Relaxed structures from a DFT study of Mg on Al's site in a stack of amorphous Al2O3 between Mo(110) electrodes with 6.2 more O per nm²

They can include metastable forms and reference structures, such as a clean host or a free molecule. Learned potentials proposed many of the starting structures, and made any amorphous part.

A periodic cell (Al65MgMo80O113), relaxed in r2SCAN:
259
Lattice="10.3305 0 0 -0.961 10.8722 0 -0.2995 -0.2662 28.168" pbc="T T T"
Mo 1.645 2.439 0.017
Mo 9.409 2.968 0.028
Mo 6.537 3.816 0.015
Mo 8.833 5.815 0.037
Mo 1.006 7.795 -0.001
Mo 6.924 1.111 0.116
Mo 4.288 1.665 0.106
Mo 1.095 5.265 0.109
Mo 3.459 9.919 0.061
Mo 0.858 10.597 0.098
Mo 3.613 7.237 0.189
Mo -0.416 9.556 2.13
Mo 7.303 10.161 2.134
Mo 2.981 0.703 2.217
Mo 7.98 2.009 2.218
Mo 2.717 3.425 2.176
Mo 7.728 4.777 2.192
Mo 5.104 5.431 2.247
Mo 2.466 6.129 2.222
Mo -0.188 6.87 2.23
Mo 7.487 7.511 2.175
Mo 4.875 8.159 2.201
Mo 0.328 1.386 2.253
Mo 5.355 2.713 2.255
Mo 0.039 4.068 2.255
Mo 2.19 8.865 2.278
Mo 4.658 10.814 2.253
Mo 9.44 0.358 4.416
Mo 3.928 4.431 4.444
Mo 6.328 6.475 4.415
Mo 1.034 7.846 4.415
Mo 8.705 8.536 4.434
Mo 6.843 1.03 4.47
Mo 4.179 1.703 4.463
Mo 1.527 2.393 4.453
Mo 9.202 3.099 4.459
Mo 6.575 3.729 4.462
Mo 1.271 5.138 4.452
Mo 8.951 5.802 4.468
Mo 3.68 7.161 4.458
Mo 6.084 9.201 4.463
Mo 3.464 9.868 4.466
Mo 0.791 10.546 4.452
Mo 2.721 3.389 6.649
Mo 5.1 5.41 6.635
Mo 7.518 7.537 6.627
Mo -0.414 9.556 6.606
Mo 2.999 0.662 6.715
Mo 0.322 1.384 6.666
Mo 8.018 2.009 6.715
Mo 5.411 2.672 6.687
Mo 0.064 4.081 6.702
Mo 7.738 4.777 6.681
Mo 2.47 6.1 6.657
Mo -0.197 6.827 6.705
Mo 4.9 8.115 6.707
Mo 2.251 8.821 6.705
Mo 7.276 10.218 6.747
Mo 4.696 10.797 6.795
Mo 3.961 4.256 8.845
Mo 8.857 5.923 8.758
Mo 6.187 6.213 8.801
Mo 1.033 7.95 8.776
Mo 9.696 0.452 8.881
Mo 4.227 1.613 8.863
Mo 1.608 2.343 8.911
Mo 9.24 3.252 8.889
Mo 6.653 3.569 8.928
Mo 1.352 5.099 8.855
Mo 8.807 8.696 8.884
Mo 0.922 10.522 8.867
Mo 3.63 7.093 9.036
Mo 6.09 8.811 8.955
Mo 3.584 9.705 8.973
Mo 6.901 1.087 9.181
O -0.336 4.855 10.047
O 1.865 6.678 10.138
O 7.498 7.426 10.054
O 7.153 10.348 10.138
O 2.658 1.074 10.213
O 4.613 5.684 10.24
O 5.05 0.361 10.279
O -0.02 2.137 10.287
O 2.34 3.843 10.253
O 4.545 8.49 10.517
O 6.501 4.164 10.953
Mg 0.231 6.665 11.38
O 7.305 1.451 11.491
Al 3.773 0.455 11.65
Al 7.545 7.259 11.849
Al 8.172 -0.064 11.931
Al 2.709 3.329 11.873
Al 5.281 5.142 11.851
Al -0.092 2.205 12.067
O 4.023 2.166 12.141
Al 7.302 3.079 12.084
O 0.461 8.472 12.112
O 8.822 6.192 12.192
O 9.889 0.471 12.272
O 5.869 6.778 12.303
O 7.78 8.944 12.342
Al 4.614 8.16 12.413
O 8.988 3.374 12.55
O 3.745 9.944 12.62
Al -0.251 10.013 12.635
O 1.407 10.674 12.57
O 3.663 4.658 12.665
O 0.89 5.484 12.764
O 3.049 7.37 12.753
O 1.397 2.743 12.905
Al 2.041 8.922 12.865
O 6.071 3.848 13.32
Al 9.561 4.952 13.35
Al 2.452 5.83 13.431
Al 4.667 2.712 13.697
O 6.6 10.64 13.686
Al 7.723 9.327 14.097
Al 4.806 10.479 14.111
O 5.102 8.606 14.163
O 5.575 1.383 14.298
O -0.856 9.655 14.324
O 8.16 5.356 14.471
O 1.725 8.689 14.573
Al 1.712 3.246 14.775
O 0.059 4.095 14.826
O 3.357 2.513 14.881
Al 6.774 4.343 14.934
O 2.257 5.107 15.063
O 7.421 7.952 15.104
O 7.973 3.042 15.441
O -0.183 6.977 15.459
Al 0.154 8.746 15.511
Al 8.416 6.599 15.627
O 3.708 10.495 15.593
O 5.874 5.859 15.66
Al 5.621 7.715 15.665
Al 2.834 9.05 15.899
Al 4.671 1.494 15.973
O 5.546 3.392 16.095
Al 0.799 5.591 16.118
O 0.946 2.321 16.23
Al 9.592 3.185 16.252
O 3.895 7.726 16.35
O 1.375 9.317 16.841
Al 7.101 2.641 16.929
O 6.329 9.129 17.028
O 9.218 9.144 17.025
O 6.154 1.141 17.099
O -0.448 4.728 17.172
Al 5.562 4.964 17.233
O 8.096 6.668 17.349
O 3.469 1.389 17.474
O 1.707 6.419 17.453
O 8.759 2.142 17.603
Al 1.733 1.727 17.672
Al 7.781 8.369 17.693
O 7.107 4.244 17.813
Al 3.556 6.71 17.772
O 3.854 4.83 17.919
Al 5.688 10.516 17.911
O 5.417 6.65 18.115
Al 0.21 9.592 18.054
Al 8.672 5.256 18.501
O 1.148 0.352 18.643
O 4.177 9.927 18.594
Al 4.157 0.509 18.852
O 1.674 2.997 18.939
Al 1.121 6.837 19.084
O 7.558 0.334 19.306
Al 8.478 1.952 19.332
Al 2.962 4.177 19.255
O 2.956 7.593 19.281
O -0.53 6.379 19.507
O 7.571 8.216 19.497
O 0.322 8.569 19.462
Al 6.266 6.87 19.628
O 9.252 3.8 19.721
O 7.451 5.66 19.919
O 2.172 10.366 19.91
O 5.106 1.365 19.985
O 2.041 5.493 20.047
Al 0.436 3.069 20.2
Al 3.383 9.111 20.157
O -0.362 1.443 20.344
O 7.159 2.738 20.303
Al 9.168 7.88 20.391
Al 1.497 -0.124 20.476
O 3.797 3.522 20.662
Al 6.476 0.404 20.799
O 4.925 6.642 20.761
Al 7.739 4.302 20.947
Al 5.45 2.809 21.048
Al 3.154 6.559 20.977
O 4.756 9.651 21.161
O -0.848 9.828 21.3
O 2.607 8.107 21.689
Al 9.495 0.493 21.85
O 1.988 0.822 21.841
O 1.101 3.548 21.805
O 6.107 4.386 21.875
O 6.918 10.576 21.94
O 6.024 1.529 22.222
Al 2.889 3.801 22.216
O 9.072 7.538 22.189
O 8.868 4.714 22.295
O 3.441 5.492 22.426
Al 5.316 5.914 22.427
O 8.912 2.117 22.471
Al 5.873 9.196 22.46
O 6.269 7.489 22.682
Al -0.363 3.467 22.835
Al -0.988 9.157 23.132
Al 3.006 0.89 23.221
Al 7.368 1.935 23.234
O 3.667 2.588 23.236
Al 8.924 6.145 23.291
Al 2.214 8.546 23.346
O -0.138 0.13 23.5
O 2.845 10.179 23.67
O 0.515 8.575 23.877
O 5.355 9.224 24.172
O 7.095 3.307 24.31
O 0.037 5.792 24.289
O 5.154 5.889 24.324
O 7.933 8.987 24.334
O 0.15 3.028 24.419
O 7.612 6.143 24.448
O 7.383 0.848 24.618
O 2.518 7.306 24.605
Al 6.61 7.696 24.556
Al 0.485 1.266 24.75
O 2.213 1.309 24.771
O 2.571 4.326 24.88
Al 3.499 5.865 25.039
Al 4.143 10.276 24.951
Al 6.462 4.806 25.061
Al 3.543 2.673 25.171
Al 0.699 7.271 25.209
Al 7.545 10.511 25.238
O 4.849 1.143 25.297
Al 0.829 4.46 25.36
Al 6.308 2.149 25.496
O 5.132 3.574 25.757
O 9.914 0.438 26.006
O 1.197 5.98 26.462
O 6.596 7.742 26.451
O -0.354 8.094 26.465
O 4.148 9.454 26.5
O 7.046 4.993 26.813
O 4.074 5.897 26.755
O 7.321 2.312 26.944
O 0.365 3.484 26.858
O 6.778 10.41 26.908
O 2.984 2.638 26.964
Mo 8.399 7.932 27.887
Mo 5.897 6.369 27.967
Mo 5.696 8.935 27.977
Mo 9.392 0.261 28.079
Mo 3.836 4.247 28.143

A periodic cell (Al65MgMo80O113), relaxed in r2SCAN:
259
Lattice="10.3305 0 0 -0.961 10.8722 0 -0.2995 -0.2662 28.168" pbc="T T T"
Mo 1.647 2.413 0.003
Mo 9.414 2.944 0.018
Mo 6.543 3.798 0.016
Mo 8.833 5.793 0.025
Mo 6.923 1.089 0.11
Mo 4.29 1.642 0.093
Mo 1.097 5.24 0.095
Mo 3.459 9.891 0.057
Mo 0.857 10.572 0.088
Mo 3.612 7.212 0.177
Mo -0.412 9.527 2.125
Mo 7.309 10.133 2.127
Mo 2.983 0.678 2.207
Mo 0.332 1.357 2.245
Mo 7.984 1.976 2.211
Mo 2.72 3.4 2.162
Mo 0.045 4.038 2.245
Mo 7.735 4.746 2.183
Mo 5.109 5.408 2.238
Mo 2.468 6.105 2.213
Mo -0.184 6.844 2.216
Mo 7.492 7.485 2.17
Mo 4.882 8.13 2.191
Mo 4.662 10.785 2.246
Mo 5.359 2.684 2.251
Mo 2.192 8.839 2.27
Mo 9.451 0.323 4.412
Mo 4.184 1.676 4.447
Mo 1.532 2.367 4.446
Mo 9.207 3.07 4.447
Mo 6.58 3.7 4.445
Mo 3.93 4.407 4.43
Mo 1.274 5.111 4.443
Mo 6.335 6.443 4.403
Mo 3.69 7.137 4.449
Mo 1.042 7.816 4.413
Mo 8.714 8.508 4.429
Mo 0.799 10.515 4.448
Mo 6.856 0.996 4.468
Mo 8.957 5.773 4.454
Mo 6.093 9.173 4.463
Mo 3.474 9.841 4.452
Mo 2.72 3.361 6.637
Mo 5.095 5.377 6.616
Mo 2.481 6.072 6.644
Mo 7.53 7.506 6.625
Mo -0.409 9.526 6.615
Mo 3.009 0.637 6.702
Mo 0.327 1.351 6.661
Mo 8.027 1.977 6.705
Mo 5.405 2.654 6.665
Mo 0.069 4.056 6.692
Mo 7.739 4.735 6.662
Mo -0.198 6.807 6.692
Mo 4.921 8.079 6.704
Mo 2.282 8.801 6.69
Mo 7.319 10.157 6.759
Mo 4.715 10.787 6.783
Mo 8.809 5.861 8.7
Mo 1.075 7.926 8.72
Mo 4.215 1.611 8.834
Mo 3.967 4.232 8.849
Mo 1.37 5.093 8.836
Mo 6.183 6.163 8.778
Mo 0.95 10.523 8.836
Mo 9.68 0.391 8.887
Mo 1.597 2.321 8.894
Mo 9.235 3.232 8.876
Mo 6.662 3.532 8.919
Mo 6.167 8.826 8.941
Mo 3.66 7.089 9.049
Mo 3.617 9.663 8.954
Mo 6.884 0.994 9.076
Mo 8.943 8.69 9.095
O -0.334 4.852 10.032
O 7.467 7.361 9.995
O 5.056 0.341 10.234
O 2.637 1.07 10.23
O 2.324 3.821 10.243
O 4.616 5.655 10.246
O 1.833 6.691 10.153
O 7.085 10.429 10.162
O -0.04 2.104 10.278
O 4.629 8.497 10.55
O 6.479 4.075 10.94
Mg 0.097 6.522 11.241
O -0.828 8.444 11.249
Al 3.78 0.381 11.546
O 7.198 1.442 11.633
Al 2.69 3.253 11.843
Al 5.298 5.084 11.837
Al 7.65 7.296 11.772
Al 8.043 -0.047 11.985
Al -0.137 2.141 12.056
Al 7.293 3.073 12.127
O 9.838 0.385 12.222
O 3.943 2.046 12.192
O 8.763 6.08 12.198
O 1.357 10.094 12.157
O 5.972 6.647 12.308
Al -0.402 9.802 12.299
Al 4.93 8.104 12.398
O 7.11 8.913 12.356
O 8.992 3.342 12.57
O 3.638 4.596 12.632
O 3.793 10.123 12.704
O 0.867 5.632 12.788
O 3.218 7.385 12.751
O 1.36 2.708 12.887
Al 2.439 8.968 12.996
O 6.036 3.838 13.329
Al 9.546 4.942 13.367
Al 2.486 5.836 13.39
Al 4.64 2.683 13.69
O 7.622 -0.13 13.863
O -0.906 9.361 14.02
Al 7.59 9.265 14.08
O 5.116 8.645 14.2
Al 4.862 10.554 14.198
O 5.585 1.435 14.386
O 8.147 5.335 14.502
O 1.727 8.666 14.525
Al 1.7 3.248 14.762
O 0.059 4.103 14.82
O 3.332 2.507 14.884
Al 6.739 4.342 14.942
O 2.26 5.107 15.027
O 7.395 7.923 15.151
O 7.947 3.041 15.449
O -0.192 6.959 15.447
Al 0.102 8.72 15.405
Al 8.409 6.575 15.647
O 3.67 10.509 15.609
O 5.837 5.852 15.668
Al 5.594 7.71 15.707
Al 2.805 9.061 15.925
Al 4.653 1.538 16.01
O 5.518 3.397 16.14
Al 0.798 5.581 16.098
O 0.925 2.32 16.213
Al 9.569 3.185 16.249
O 3.856 7.73 16.354
O 1.295 9.339 16.749
Al 7.087 2.644 16.943
O 9.158 9.186 16.909
O 6.284 9.13 17.033
O 6.131 1.149 17.129
O -0.458 4.728 17.163
Al 5.547 4.963 17.246
O 1.692 6.413 17.437
O 8.107 6.676 17.367
O 3.447 1.407 17.488
O 8.746 2.14 17.606
Al 1.708 1.738 17.661
Al 7.759 8.38 17.657
O 7.106 4.257 17.815
Al 3.535 6.703 17.776
O 3.84 4.835 17.93
Al 5.66 10.519 17.926
Al 0.143 9.604 17.978
O 5.404 6.663 18.101
Al 8.665 5.254 18.511
O 1.113 0.351 18.599
O 4.141 9.929 18.592
Al 4.128 0.512 18.862
O 1.653 2.997 18.934
Al 1.095 6.834 19.064
O 7.541 0.331 19.314
Al 8.462 1.952 19.336
Al 2.944 4.173 19.259
O 2.925 7.596 19.27
O 0.266 8.557 19.361
O -0.538 6.359 19.534
O 7.558 8.226 19.469
Al 6.254 6.881 19.619
O 9.234 3.786 19.721
O 7.433 5.666 19.921
O 2.127 10.358 19.894
O 5.078 1.349 20.005
O 2.024 5.492 20.034
Al 0.422 3.067 20.202
Al 3.347 9.111 20.158
O -0.359 1.426 20.332
O 7.132 2.74 20.291
Al 1.454 -0.097 20.442
Al 9.152 7.888 20.373
O 3.778 3.516 20.662
O 4.904 6.641 20.744
Al 6.459 0.394 20.805
Al 7.711 4.301 20.944
Al 3.133 6.554 20.967
Al 5.428 2.8 21.059
O 4.733 9.643 21.156
O -0.856 9.807 21.267
O 2.579 8.102 21.675
Al 9.485 0.473 21.84
O 1.964 0.828 21.816
O 1.085 3.549 21.804
O 6.084 4.381 21.874
O 6.907 10.557 21.931
O 6.026 1.522 22.223
Al 2.872 3.797 22.222
O 9.055 7.531 22.174
O 8.847 4.701 22.287
O 3.426 5.49 22.415
Al 5.298 5.913 22.416
O 8.907 2.1 22.452
Al 5.857 9.183 22.453
O 6.257 7.479 22.664
Al -0.381 3.459 22.832
Al -1.003 9.138 23.124
Al 2.984 0.878 23.197
Al 7.372 1.92 23.234
O 3.663 2.568 23.213
Al 8.912 6.135 23.277
Al 2.197 8.532 23.339
O -0.137 0.107 23.478
O 2.826 10.168 23.654
O 0.499 8.553 23.867
O 5.335 9.207 24.16
O 7.109 3.293 24.304
O 0.026 5.77 24.271
O 5.145 5.89 24.314
O 7.916 8.972 24.323
O 0.133 3.006 24.41
O 7.601 6.13 24.433
Al 6.592 7.676 24.546
O 7.379 0.829 24.612
O 2.507 7.291 24.593
Al 0.474 1.244 24.738
O 2.202 1.297 24.751
O 2.561 4.306 24.847
Al 4.124 10.259 24.942
Al 6.453 4.79 25.045
Al 3.488 5.848 25.031
Al 3.541 2.653 25.153
Al 0.69 7.246 25.198
Al 7.53 10.488 25.24
O 4.843 1.124 25.289
Al 0.822 4.437 25.346
Al 6.301 2.135 25.486
O 5.122 3.559 25.709
O 9.907 0.413 25.991
O 1.194 5.951 26.442
O 6.589 7.722 26.44
O -0.353 8.071 26.456
O 4.14 9.435 26.49
O 4.067 5.866 26.745
O 0.367 3.458 26.845
O 7.037 4.97 26.799
O 7.313 2.291 26.937
O 2.987 2.617 26.949
O 6.772 10.389 26.905
Mo 8.397 7.905 27.876
Mo 5.892 6.345 27.954
Mo 5.689 8.909 27.968
Mo 9.393 0.233 28.074
Mo 3.838 4.217 28.141
Mo 0.707 7.504 28.158

A periodic cell (Al65MgMo80O113), relaxed in r2SCAN:
259
Lattice="10.3305 0 0 -0.961 10.8722 0 -0.2995 -0.2662 28.168" pbc="T T T"
Mo 1.65 2.403 -0.001
Mo 9.414 2.929 0.018
Mo 6.549 3.789 0.033
Mo 8.83 5.783 0.016
Mo 6.916 1.077 0.11
Mo 4.294 1.632 0.083
Mo 1.095 5.23 0.097
Mo 3.456 9.877 0.058
Mo 0.856 10.565 0.091
Mo 3.604 7.197 0.177
Mo -0.422 9.511 2.123
Mo 7.303 10.116 2.126
Mo 2.969 0.659 2.206
Mo 0.326 1.339 2.243
Mo 7.981 1.962 2.213
Mo 5.352 2.668 2.248
Mo 2.722 3.378 2.155
Mo 0.045 4.021 2.243
Mo 7.734 4.73 2.183
Mo 5.105 5.397 2.242
Mo 2.471 6.086 2.21
Mo -0.186 6.825 2.219
Mo 7.491 7.471 2.169
Mo 4.879 8.117 2.19
Mo 4.654 10.774 2.245
Mo 2.186 8.821 2.27
Mo 9.443 0.302 4.423
Mo 1.522 2.339 4.446
Mo 9.204 3.042 4.446
Mo 3.929 4.384 4.433
Mo 1.28 5.076 4.425
Mo 8.946 5.753 4.447
Mo 6.325 6.427 4.408
Mo 3.687 7.119 4.449
Mo 1.033 7.794 4.403
Mo 8.703 8.481 4.423
Mo 3.461 9.818 4.447
Mo 0.789 10.499 4.449
Mo 6.843 0.976 4.461
Mo 4.168 1.655 4.454
Mo 6.573 3.684 4.45
Mo 6.082 9.159 4.463
Mo 2.717 3.333 6.638
Mo 5.105 5.369 6.629
Mo 2.493 6.03 6.626
Mo -0.179 6.739 6.65
Mo 7.514 7.469 6.638
Mo -0.397 9.501 6.64
Mo 2.996 0.608 6.698
Mo 0.32 1.302 6.698
Mo 8.01 1.954 6.693
Mo 5.397 2.641 6.655
Mo 0.058 4.005 6.67
Mo 7.74 4.707 6.659
Mo 4.918 8.069 6.714
Mo 2.277 8.778 6.675
Mo 7.304 10.131 6.767
Mo 4.694 10.781 6.779
Mo 8.88 5.861 8.714
Mo 1.113 7.773 8.715
Mo 4.126 1.583 8.807
Mo 4.012 4.216 8.825
Mo 1.365 5.001 8.79
Mo 6.23 6.178 8.809
Mo 1.552 2.248 8.872
Mo 9.21 3.102 8.854
Mo 6.659 3.548 8.905
Mo 9.019 8.522 8.9
Mo 3.554 9.64 8.937
Mo 9.473 0.348 9.01
Mo 6.803 0.959 9.012
Mo 3.677 7.067 9.01
Mo 6.217 8.916 8.988
Mo 0.87 10.349 8.968
O -0.351 4.728 10.007
O 1.921 6.56 10.126
O 7.448 7.476 10.059
O 5.009 0.353 10.211
O 2.572 1.049 10.241
O 2.333 3.779 10.214
O 4.595 5.688 10.247
O -0.04 2.068 10.309
O 6.871 10.546 10.338
O -0.744 10.027 10.368
O 4.581 8.512 10.541
O 6.581 4.346 10.931
Mg 0.204 6.306 11.132
Al 3.711 0.388 11.513
O 7.043 1.684 11.793
Al 2.723 3.301 11.833
Al 5.28 5.19 11.833
Al 7.603 7.295 11.816
Al 7.978 0.283 12.035
Al -0.113 2.317 12.078
Al 7.324 3.307 12.12
O 3.938 2.057 12.176
O 8.892 6.259 12.185
Al -0.631 10.029 12.224
O 1.181 10.096 12.196
O 5.925 6.815 12.32
O 8.092 8.934 12.319
O 9.703 0.673 12.45
Al 4.664 8.128 12.351
O 9.02 3.525 12.546
O 3.644 4.67 12.604
O 3.045 7.411 12.69
O 3.652 10.097 12.676
O 0.888 5.603 12.779
O 1.397 2.802 12.905
Al 2.249 8.991 13.011
O 6.018 3.932 13.324
Al 9.58 5.051 13.401
Al 2.475 5.848 13.401
Al 4.701 2.658 13.652
O 6.543 10.52 13.652
Al 7.813 9.347 14.045
O 4.976 8.608 14.132
Al 4.77 10.503 14.143
O -0.772 9.645 14.19
O 5.624 1.405 14.37
O 8.131 5.41 14.454
O 1.743 8.632 14.596
Al 1.738 3.293 14.771
O 0.075 4.169 14.84
O 3.382 2.537 14.859
Al 6.742 4.392 14.944
O 2.276 5.151 15.041
O 7.385 7.996 15.037
O 7.97 3.104 15.437
O -0.213 7.01 15.431
Al 0.133 8.784 15.462
Al 8.378 6.653 15.615
Al 5.597 7.76 15.637
O 3.656 10.522 15.599
O 5.868 5.909 15.672
Al 4.669 1.553 15.994
Al 2.819 9.067 15.96
O 5.544 3.438 16.121
Al 0.792 5.632 16.103
O 0.955 2.371 16.218
Al 9.591 3.234 16.255
O 3.894 7.756 16.372
O 1.321 9.373 16.804
Al 7.102 2.683 16.928
O 6.304 9.157 16.999
O 9.165 9.193 16.97
O 6.152 1.178 17.101
O -0.449 4.774 17.174
Al 5.563 5.004 17.252
O 8.082 6.716 17.336
O 1.698 6.469 17.433
O 3.465 1.43 17.479
O 8.758 2.175 17.591
Al 1.727 1.764 17.667
Al 7.749 8.406 17.693
O 7.118 4.289 17.811
Al 3.555 6.728 17.784
O 3.843 4.858 17.921
Al 5.673 10.544 17.901
Al 0.15 9.637 18.012
O 5.41 6.674 18.135
Al 8.672 5.296 18.505
O 1.14 0.382 18.625
O 4.159 9.949 18.569
Al 4.146 0.532 18.854
O 1.661 3.025 18.934
Al 1.115 6.877 19.071
O 7.549 0.351 19.293
Al 8.466 1.974 19.323
Al 2.95 4.199 19.259
O 2.937 7.62 19.273
O 0.299 8.636 19.431
O -0.539 6.438 19.496
O 7.55 8.252 19.492
Al 6.256 6.899 19.647
O 9.25 3.83 19.713
O 7.45 5.695 19.925
O 2.175 10.381 19.905
O 5.102 1.373 19.988
O 2.025 5.521 20.033
Al 0.423 3.075 20.197
Al 3.378 9.126 20.154
O 9.944 1.455 20.323
O 7.145 2.768 20.278
Al 9.153 7.933 20.397
Al 1.489 -0.169 20.451
O 3.787 3.536 20.658
Al 6.477 0.412 20.796
O 4.9 6.656 20.758
Al 7.73 4.321 20.938
Al 5.443 2.821 21.049
Al 3.134 6.568 20.984
O 4.758 9.655 21.146
O -0.878 9.811 21.278
O 2.585 8.118 21.681
Al 9.499 0.493 21.835
O 1.945 0.791 21.821
O 1.094 3.55 21.799
O 6.096 4.401 21.87
O 6.914 10.58 21.928
O 6.039 1.543 22.21
Al 2.878 3.801 22.223
O 9.062 7.54 22.185
O 8.862 4.713 22.283
O 3.429 5.495 22.423
Al 5.305 5.926 22.422
O 8.917 2.113 22.458
Al 5.872 9.2 22.455
O 6.269 7.492 22.658
Al -0.372 3.47 22.832
Al -1.007 9.149 23.142
Al 2.971 0.871 23.197
Al 7.382 1.924 23.233
O 3.655 2.557 23.202
Al 8.917 6.141 23.283
Al 2.199 8.539 23.347
O -0.142 0.115 23.483
O 2.828 10.173 23.658
O 0.501 8.562 23.875
O 5.334 9.211 24.157
O 7.124 3.296 24.307
O 0.03 5.773 24.273
O 5.152 5.915 24.316
O 7.909 8.976 24.328
O 0.137 3.013 24.41
O 7.602 6.131 24.432
Al 6.585 7.673 24.547
O 7.369 0.83 24.608
O 2.508 7.292 24.595
Al 0.468 1.251 24.743
O 2.197 1.298 24.75
O 2.561 4.307 24.837
Al 4.125 10.261 24.948
Al 6.454 4.79 25.041
Al 3.49 5.848 25.028
Al 3.539 2.652 25.145
Al 0.692 7.247 25.203
Al 7.52 10.492 25.242
O 4.839 1.124 25.301
Al 0.825 4.438 25.349
Al 6.296 2.142 25.483
O 5.112 3.564 25.667
O 9.895 0.418 25.991
O 1.197 5.948 26.444
O 6.585 7.711 26.441
O -0.359 8.064 26.457
O 4.138 9.426 26.488
O 4.066 5.857 26.743
O 0.371 3.451 26.844
O 7.027 4.958 26.798
O 7.303 2.283 26.939
O 2.991 2.615 26.943
O 6.765 10.379 26.904
Mo 8.388 7.891 27.876
Mo 5.882 6.329 27.954
Mo 5.684 8.894 27.968
Mo 9.39 0.224 28.072
Mo 3.846 4.202 28.134
Mo 0.7 7.492 28.159
